Relaxed structures: I-42d CuInS2(103) on C2/m Ca3V2O8(201)

1 cell of CuInS2(103) on 1 of Ca3V2O8(201), with [010] along [010]; the film is strained by +1.5% and −0.2% in the plane and −0.4% along its normal. The learned potential PET-MAD placed the film on the substrate, for up to three pairs of terminations. DFT then relaxed up to 6 Å on each side of the interface, with the rest of the substrate held and the rest of the film rigid, and the same atoms of each slab alone.

The interface (21 Ca, 16 Cu, 16 In, 56 O, 32 S and 14 V atoms), relaxed in r2SCAN+rVV10:
155
Lattice="5.4834 0 0 -2.7417 10.0937 0 0 0 60.48" pbc="T T F"
O 1.938 3.285 7.646
O 1.134 0.061 8.075
O 3.904 0.78 8.176
O 2.219 5.933 8.41
Ca 0.168 2.145 8.801
V 2.56 4.272 8.809
O 0.281 8.317 8.89
Ca 2.629 8.289 8.852
V -0.102 10.031 8.851
O 4.274 4.084 9.139
Ca 0.003 6.089 9.164
O 1.583 3.779 10.175
O 2.356 0.517 10.451
O -1.614 6.991 10.622
O 2.31 9.325 10.78
O 1.096 6.499 11.13
O -0.313 2.043 11.219
Ca 2.721 2.329 11.838
V 2.694 6.455 11.774
Ca -0.031 8.606 11.83
V 5.311 0.447 11.907
Ca -0.019 4.305 11.927
O 3.056 4.853 12.273
O 1.201 0.186 12.901
O 3.946 0.304 12.909
O 2.742 7.476 13.111
O 0 5.777 13.567
O 1.403 2.967 13.818
O 4.081 2.967 13.818
O 0 8.457 14.317
Ca 2.742 0.707 14.767
V 0 2.7 14.766
Ca 2.742 4.768 14.823
V 0 6.837 14.881
Ca 2.742 8.829 14.88
O 0 1.079 15.33
O -1.403 6.57 15.829
O 1.403 6.57 15.829
O 0 3.76 16.08
O 2.742 2.061 16.536
O -1.403 9.345 16.787
O 1.403 9.345 16.787
O 2.742 4.742 17.286
Ca 2.742 7.085 17.736
V 0 9.078 17.735
Ca 0 1.053 17.793
V 2.742 3.122 17.85
Ca 0 5.114 17.849
O 0 7.457 18.299
O 1.339 2.854 18.798
O 4.144 2.854 18.798
O 2.742 0.044 19.049
O 2.742 8.439 19.505
O -1.339 5.63 19.756
O 1.339 5.63 19.756
O 0 1.026 20.255
Ca 0 3.37 20.705
V 2.742 5.362 20.704
Ca 2.742 1.399 20.819
Ca 0 7.431 20.762
V 2.742 9.5 20.819
O 2.742 3.742 21.268
O -1.339 9.232 21.767
O 1.339 9.232 21.767
O 2.742 6.423 22.018
O 0 4.724 22.474
O 4.328 1.845 22.702
O 1.647 1.909 22.927
O -0.183 7.383 23.215
Ca 3.125 3.707 23.738
Ca 2.914 7.799 23.737
Ca 0.066 9.787 23.714
V 0.18 1.639 23.768
V 0.162 5.787 23.767
O 0.343 0.014 24.362
O 1.751 5.648 24.393
O -1.07 5.375 24.866
O -0.034 2.742 25.016
O 1.222 8.278 25.391
O 3.221 0.939 25.583
O 2.623 3.631 26.229
O -1.493 8.06 26.224
Ca 2.816 5.976 26.409
V 0.169 7.782 26.657
Ca 2.5 9.995 26.699
V 2.764 2.017 26.812
O 0.506 6.157 27.005
Ca 0.175 3.757 27.11
O 1.234 1.648 27.38
O 4.048 1.95 27.995
O 0.802 8.707 27.962
S 3.109 5.672 29.036
In 1.919 7.696 29.56
S -2.124 9.695 29.62
In 4.636 1.532 30.046
S 0.389 3.653 30.208
Cu -0.935 5.441 30.775
S 0.191 7.399 31.266
Cu -0.96 9.362 31.586
S 3.112 1.107 31.947
In 1.772 3.212 32.229
S 3.304 5.098 32.708
In 1.8 7.031 33.12
S -2.376 9.138 33.381
Cu 4.484 0.873 33.804
S 0.255 2.779 34.174
Cu -0.961 4.704 34.596
S 0.38 6.526 35.07
In -0.972 8.601 35.361
S 3.288 0.444 35.743
In 1.77 2.381 36.127
S 3.123 4.455 36.416
Cu 1.778 6.274 36.882
S 2.965 8.22 37.273
Cu 4.522 0.073 37.653
S 0.38 1.896 38.127
In -0.972 3.97 38.418
S 0.546 5.907 38.8
In -0.972 7.844 39.184
S 0.381 9.918 39.473
Cu 1.778 1.643 39.939
S 2.965 3.59 40.33
Cu 1.781 5.536 40.711
S 3.122 7.359 41.184
In 1.769 9.434 41.475
S 0.546 1.277 41.857
In 4.512 3.214 42.241
S 0.381 5.288 42.531
Cu -0.964 7.106 42.996
S 0.224 9.053 43.387
Cu 1.781 0.906 43.768
S 3.122 2.729 44.241
In 1.769 4.803 44.532
S 3.288 6.74 44.914
In 1.77 8.677 45.298
S 0.381 0.657 45.588
Cu 4.52 2.476 46.054
S 0.224 4.422 46.445
Cu -0.961 6.369 46.825
S 0.38 8.192 47.298
In 1.769 0.173 47.59
S 3.299 2.091 47.999
In 1.754 4.029 48.365
S 3.161 6.061 48.652
Cu 1.868 7.911 49.06
S -2.517 9.893 49.536
Cu 4.33 1.687 50.051
S 0.385 3.493 50.355
In -1.068 5.511 50.767
S 0.432 7.558 50.87
In -0.576 9.823 51.07
Cu 2.182 3.432 51.726
S 3.311 1.522 52.079
Cu 1.814 6.494 52.08
S 3.213 5.109 52.837

The strained slab of I-42d CuInS2(103) alone (16 Cu, 16 In and 32 S atoms), relaxed in r2SCAN+rVV10:
64
Lattice="5.4834 0 0 -2.7417 10.0937 0 0 0 38.4" pbc="T T F"
S 3.422 5.734 7.1
S -2.159 9.735 7.924
In 2.247 7.484 8.041
S 0.366 3.66 8.778
In 4.902 1.445 9.006
Cu -1.103 5.495 9.1
S 0.298 7.429 9.584
Cu -1.009 9.343 9.885
S 3.032 1.093 10.518
In 1.823 3.316 10.731
S 3.358 5.197 11.16
In 1.776 7.091 11.547
S -2.318 9.149 11.817
Cu 4.543 0.891 12.265
S 0.287 2.816 12.665
Cu -0.921 4.743 13.064
S 0.42 6.566 13.537
In -0.932 8.64 13.828
S 3.328 0.483 14.21
In 1.81 2.42 14.594
S 3.163 4.494 14.884
Cu 1.818 6.313 15.349
S 3.005 8.259 15.741
Cu 4.562 0.113 16.121
S 0.42 1.935 16.594
In -0.932 4.01 16.886
S 0.586 5.947 17.267
In -0.932 7.883 17.651
S 0.421 9.957 17.941
Cu 1.818 1.683 18.407
S 3.005 3.629 18.798
Cu 1.821 5.576 19.178
S 3.161 7.398 19.651
In 1.809 9.473 19.943
S 0.586 1.316 20.325
In 4.552 3.253 20.709
S 0.421 5.327 20.998
Cu -0.924 7.146 21.464
S 0.263 9.092 21.855
Cu 1.821 0.945 22.235
S 3.161 2.768 22.709
In 1.809 4.843 23
S 3.328 6.779 23.382
In 1.81 8.716 23.766
S 0.421 0.697 24.055
Cu 4.559 2.515 24.521
S 0.263 4.462 24.912
Cu -0.921 6.409 25.292
S 0.42 8.231 25.766
In 1.809 0.212 26.057
S 3.339 2.131 26.467
In 1.794 4.068 26.832
S 3.2 6.101 27.119
Cu 1.908 7.95 27.528
S -2.477 9.932 28.003
Cu 4.37 1.726 28.519
S 0.425 3.532 28.822
In -1.028 5.55 29.234
S 0.472 7.597 29.338
In -0.536 9.863 29.537
Cu 2.222 3.471 30.193
S 3.35 1.561 30.546
Cu 1.854 6.534 30.547
S 3.253 5.148 31.305

The interface (21 Ca, 16 Cu, 16 In, 56 O, 32 S and 14 V atoms), relaxed in r2SCAN+rVV10:
155
Lattice="5.4834 0 0 -2.7417 10.0937 0 0 0 60.48" pbc="T T F"
O 1.938 3.285 7.775
O 1.134 0.061 8.204
O 3.904 0.78 8.305
O 2.219 5.933 8.539
Ca 0.168 2.145 8.93
V 2.56 4.272 8.938
O 0.281 8.317 9.019
Ca 2.629 8.289 8.981
V -0.102 10.031 8.98
O 4.274 4.084 9.267
Ca 0.003 6.089 9.293
O 1.583 3.779 10.304
O 2.356 0.517 10.58
O -1.614 6.991 10.751
O 2.31 9.325 10.909
O -0.313 2.043 11.348
O 1.096 6.499 11.259
V 2.694 6.455 11.902
V 5.311 0.447 12.036
Ca 2.721 2.329 11.967
Ca -0.031 8.606 11.959
Ca -0.019 4.305 12.056
O 3.056 4.853 12.402
O 1.201 0.186 13.03
O 3.946 0.304 13.038
O 2.742 7.476 13.24
O 0 5.777 13.696
O 1.403 2.967 13.947
O 4.081 2.967 13.947
O 0 8.457 14.446
Ca 2.742 0.707 14.895
V 0 2.7 14.895
Ca 2.742 4.768 14.952
V 0 6.837 15.01
Ca 2.742 8.829 15.009
O 0 1.079 15.459
O -1.403 6.57 15.958
O 1.403 6.57 15.958
O 0 3.76 16.209
O 2.742 2.061 16.665
O -1.403 9.345 16.916
O 1.403 9.345 16.916
O 2.742 4.742 17.415
Ca 0 1.053 17.921
Ca 2.742 7.085 17.864
V 0 9.078 17.864
V 2.742 3.122 17.979
Ca 0 5.114 17.978
O 0 7.457 18.428
O 1.339 2.854 18.927
O 4.144 2.854 18.927
O 2.742 0.044 19.178
O 2.742 8.439 19.634
O -1.339 5.63 19.885
O 1.339 5.63 19.885
O 0 1.026 20.384
Ca 0 3.37 20.834
V 2.742 5.362 20.833
Ca 2.742 1.399 20.947
Ca 0 7.431 20.89
V 2.742 9.5 20.948
O 2.742 3.742 21.397
O -1.339 9.232 21.896
O 1.339 9.232 21.896
O 2.742 6.423 22.147
O 0 4.724 22.603
O 1.213 1.882 22.769
O 3.922 1.897 22.888
O 0.229 7.354 23.387
V -0.141 1.625 23.791
Ca -0.011 9.762 23.8
Ca 2.512 3.623 23.895
V -0.113 5.761 23.927
Ca 2.624 7.816 23.863
O 5.172 0.019 24.416
O 3.794 5.69 24.601
O -0.082 2.733 25.043
O 1.072 5.29 25.095
O 2.354 1.254 25.347
O -1.23 8.412 25.537
O 1.474 8.092 26.156
O 3.081 3.709 26.376
Ca 2.702 6.114 26.672
V 2.689 2.076 26.789
Ca -0.094 4.041 26.847
V -0.133 8.021 26.798
Ca -2.51 10.082 26.789
O -0.555 6.434 27.303
O 3.966 1.326 27.645
O 1.226 2.04 27.685
O -0.509 9.26 27.922
S 1.862 4.893 29.003
S 2.309 8.552 29.345
Cu 0.807 3.03 29.471
In 3.37 0.195 29.577
Cu 1.021 6.826 29.793
S 4.614 2.277 30.553
In 3.467 4.441 30.834
S -0.752 6.562 31.092
Cu -2.18 8.373 31.386
S 1.884 0.145 31.651
Cu 0.734 2.074 32.2
S 1.987 3.915 32.756
In 0.711 6.033 33.032
S 2.2 7.985 33.363
In 0.618 9.897 33.664
S 4.781 1.832 34.034
Cu 3.436 3.65 34.5
S -0.86 5.597 34.891
Cu -2.045 7.544 35.271
S -0.704 9.367 35.745
In 0.686 1.347 36.036
S 2.204 3.284 36.418
In 0.687 5.221 36.802
S 2.039 7.295 37.091
Cu 0.694 9.114 37.557
S 4.623 0.966 37.948
Cu 3.439 2.913 38.328
S -0.704 4.736 38.802
In 3.427 6.81 39.093
S -0.537 8.747 39.475
In 0.686 0.591 39.859
S 2.039 2.665 40.148
Cu 0.694 4.483 40.614
S 1.882 6.43 41.005
Cu 0.697 8.377 41.385
S 4.779 0.106 41.859
In 3.428 2.18 42.15
S -0.537 4.117 42.532
In 3.428 6.054 42.916
S -0.702 8.128 43.206
Cu -2.047 9.947 43.671
S 1.882 1.799 44.062
Cu 0.697 3.746 44.443
S 2.038 5.569 44.916
In 0.686 7.643 45.207
S 2.204 9.58 45.589
In 3.428 1.423 45.973
S -0.702 3.497 46.263
Cu 3.436 5.316 46.728
S -0.86 7.262 47.12
Cu -2.055 9.189 47.541
S 2.035 0.935 47.978
In 0.65 2.988 48.254
S 2.222 4.89 48.631
In 0.679 6.771 49.063
S 1.893 8.986 49.273
Cu 3.312 0.728 49.903
S 4.646 2.641 50.207
Cu 3.241 4.529 50.683
In -1.713 8.63 50.781
S -0.774 6.418 51.009
In 1.111 2.58 51.759
S 2.189 0.338 51.882
S 2.285 4.337 52.691

The strained slab of I-42d CuInS2(103) alone (16 Cu, 16 In and 32 S atoms), relaxed in r2SCAN+rVV10:
64
Lattice="5.4834 0 0 -2.7417 10.0937 0 0 0 38.4" pbc="T T F"
S 2.143 4.97 7.096
Cu 0.756 3.568 7.844
S 2.248 8.552 7.871
Cu 1.125 6.645 8.207
In 3.827 0.254 8.846
S -0.642 2.523 9.046
In 3.337 4.567 9.181
S -0.673 6.581 9.58
Cu -2.198 8.379 9.889
S 1.909 0.194 10.404
Cu 0.772 2.169 10.86
S 2.083 4 11.294
In 0.689 6.042 11.577
S 2.232 7.987 11.939
In 0.692 9.897 12.366
S 4.797 1.879 12.639
Cu 3.452 3.698 13.105
S -0.844 5.644 13.496
Cu -2.028 7.591 13.877
S -0.688 9.414 14.35
In 0.702 1.395 14.641
S 2.221 3.332 15.023
In 0.703 5.269 15.407
S 2.055 7.343 15.697
Cu 0.71 9.162 16.162
S 4.639 1.014 16.553
Cu 3.455 2.961 16.934
S -0.688 4.784 17.407
In 3.444 6.858 17.698
S -0.521 8.795 18.081
In 0.703 0.638 18.465
S 2.055 2.712 18.754
Cu 0.71 4.531 19.22
S 1.898 6.477 19.611
Cu 0.713 8.424 19.991
S 4.796 0.153 20.465
In 3.444 2.228 20.756
S -0.521 4.165 21.138
In 3.444 6.101 21.522
S -0.686 8.175 21.811
Cu -2.031 9.994 22.277
S 1.898 1.847 22.668
Cu 0.713 3.794 23.048
S 2.054 5.617 23.522
In 0.702 7.691 23.813
S 2.221 9.628 24.195
In 3.444 1.471 24.579
S -0.686 3.545 24.868
Cu 3.452 5.364 25.334
S -0.844 7.31 25.725
Cu -2.039 9.237 26.147
S 2.051 0.982 26.584
In 0.666 3.036 26.859
S 2.239 4.938 27.237
In 0.695 6.819 27.668
S 1.909 9.034 27.878
Cu 3.329 0.775 28.509
S 4.662 2.689 28.813
Cu 3.257 4.577 29.289
In -1.696 8.678 29.386
S -0.757 6.466 29.615
In 1.127 2.627 30.364
S 2.205 0.386 30.488
S 2.301 4.385 31.297
